Relaxed structures: Rh2Si on CdS(0001)

The contact is strained to fit the semiconductor's face, in one or more orientations, and the learned potential PET-MAD chose the terminations. DFT then relaxed each cell, with the semiconductor's middle held.

A periodic cell with two interfaces (Cd32Rh44S32Si24), relaxed in r2SCAN:
132
Lattice="8.3407 0 0 -4.1703 7.2232 0 -4.1486 2.1936 42.3578" pbc="T T T"
S 0 2.408 1.277
S 4.17 2.408 1.277
S -2.085 6.019 1.277
S 2.085 6.019 1.277
Cd -2.085 3.612 2.111
Cd 2.085 3.612 2.111
Cd -4.17 7.223 2.111
Cd 0 7.223 2.111
S -2.085 3.612 4.666
S 2.085 3.612 4.666
S -4.17 7.223 4.666
S 0 7.223 4.666
Cd 0 2.408 5.5
Cd 4.17 2.408 5.5
Cd -2.085 6.019 5.5
Cd 2.085 6.019 5.5
S 0.002 2.402 8.046
S 4.172 2.402 8.046
S -2.084 6.001 8.053
S 2.086 6.001 8.053
Cd -4.168 7.215 8.842
Cd 0.003 7.215 8.842
Cd -2.082 3.59 8.881
Cd 2.089 3.59 8.881
S -2.093 3.615 11.431
S 2.078 3.615 11.431
S -4.18 7.282 11.402
S -0.01 7.282 11.402
Cd -2.095 6.01 12.394
Cd 2.075 6.01 12.393
Cd -0.009 2.457 12.516
Cd 4.162 2.457 12.516
Rh -4.176 7.186 14.046
Rh -0.006 7.186 14.046
Rh -2.093 3.558 14.357
Rh 2.077 3.558 14.357
Si -0.005 4.831 14.535
Si 4.165 4.831 14.534
Si 2.084 1.131 14.73
Si 6.254 1.131 14.73
Rh -2.088 6.07 15.552
Rh 2.082 6.07 15.552
Rh -0.008 2.233 15.667
Rh 4.162 2.233 15.667
Si -4.174 7.19 16.528
Si -0.004 7.19 16.528
Si -2.07 3.451 16.822
Si 2.101 3.451 16.821
Rh 0.019 4.769 16.847
Rh 4.189 4.769 16.847
Rh 2.078 1.084 17.283
Rh 6.248 1.084 17.283
Rh -2.078 5.5 18.298
Rh 2.092 5.5 18.298
Rh -0.025 2.608 18.442
Rh 4.146 2.608 18.442
Rh -4.167 7.122 18.952
Rh 0.003 7.122 18.952
Si -0.004 4.752 19.506
Si 4.166 4.752 19.506
Si 2.088 1.187 19.696
Si 6.259 1.187 19.696
Rh -2.101 3.498 20.142
Rh 2.069 3.498 20.141
Rh -2.091 6.348 20.851
Rh 2.08 6.348 20.851
Rh 0 1.782 21.063
Rh 4.17 1.782 21.063
Rh -0.028 4.618 21.825
Rh 4.142 4.618 21.825
Si -4.169 6.944 22.197
Si 0.002 6.944 22.197
Si -2.085 3.37 22.471
Si 2.085 3.37 22.47
Rh -6.256 8.229 22.889
Rh -2.085 8.229 22.889
Rh -2.138 5.515 23.492
Rh 2.032 5.515 23.492
Rh 0.042 2.622 23.697
Rh 4.212 2.622 23.697
Rh -4.262 7.068 24.571
Rh -0.092 7.068 24.571
Si -4.124 4.73 24.978
Si 0.046 4.73 24.978
Rh -2.014 3.453 25.235
Rh 2.156 3.453 25.235
Si -6.31 8.236 25.269
Si -2.14 8.236 25.269
Rh -2.233 6.04 26.232
Rh 1.938 6.04 26.232
Rh 0.026 1.944 26.368
Rh 4.196 1.944 26.368
Si -4.243 6.946 27.289
Si -0.072 6.946 27.289
Si -2.274 3.218 27.536
Si 1.897 3.217 27.536
Rh -4.383 4.454 27.495
Rh -0.212 4.454 27.495
Rh -6.291 8.131 27.968
Rh -2.12 8.131 27.968
S -4.205 4.637 29.932
S -0.034 4.637 29.932
S -6.258 8.282 30.282
S -2.087 8.282 30.282
Cd -2.115 5.792 30.852
Cd 2.055 5.792 30.852
Cd -0.004 2.322 31
Cd 4.166 2.322 31
S -2.088 5.81 33.429
S 2.082 5.81 33.429
S 0.006 2.229 33.54
S 4.176 2.229 33.54
Cd -4.175 4.646 34.317
Cd -0.004 4.646 34.317
Cd -6.251 8.21 34.297
Cd -2.081 8.21 34.297
S -4.149 4.601 36.857
S 0.022 4.601 36.857
S -6.234 8.213 36.857
S -2.063 8.213 36.857
Cd 0.022 2.194 37.692
Cd 4.192 2.194 37.692
Cd -2.063 5.805 37.692
Cd 2.107 5.805 37.692
S 0.022 2.194 40.246
S 4.192 2.194 40.246
S -2.063 5.805 40.246
S 2.107 5.805 40.246
Cd -4.149 4.601 41.081
Cd 0.022 4.601 41.081
Cd -6.234 8.213 41.081
Cd -2.063 8.213 41.081
